Relaxed structures from a DFT study of Ga(tBu)3 adsorbed on bare Cu(111)

They can include metastable forms and reference structures, such as a clean host or a free molecule. Learned potentials proposed many of the starting structures, and made any amorphous part.

The free adsorbate (C12GaH27), relaxed in vdW-DF2:
40
C12GaH27
Ga -0.103 -0.148 0
C -1.029 2.389 1.121
C -1.36 0.887 1.311
C -2.846 0.633 0.966
C -1.125 0.504 2.789
H -1.203 2.728 0.097
H -1.664 3.002 1.778
H 0.011 2.616 1.379
H -3.114 -0.424 1.07
H -3.493 1.198 1.654
H -3.099 0.945 -0.047
H -1.766 1.116 3.44
H -0.092 0.671 3.104
H -1.371 -0.542 2.985
C -0.233 -1.22 -2.811
C -0.304 0.131 -2.061
C 0.886 1.029 -2.487
C -1.624 0.837 -2.442
H -1.049 -1.89 -2.521
H -0.322 -1.054 -3.895
H 0.708 -1.744 -2.639
H 0.859 2.007 -1.997
H 1.854 0.57 -2.268
H 0.852 1.212 -3.572
H -1.654 1.014 -3.527
H -2.499 0.232 -2.189
H -1.734 1.808 -1.953
C 2.48 -0.084 1.37
C 1.56 -1.167 0.75
C 2.343 -1.921 -0.347
C 1.138 -2.18 1.84
H 1.99 0.468 2.177
H 2.821 0.641 0.624
H 3.38 -0.552 1.798
H 1.748 -2.718 -0.799
H 3.238 -2.389 0.088
H 2.682 -1.259 -1.147
H 2.026 -2.694 2.239
H 0.473 -2.953 1.442
H 0.634 -1.703 2.681
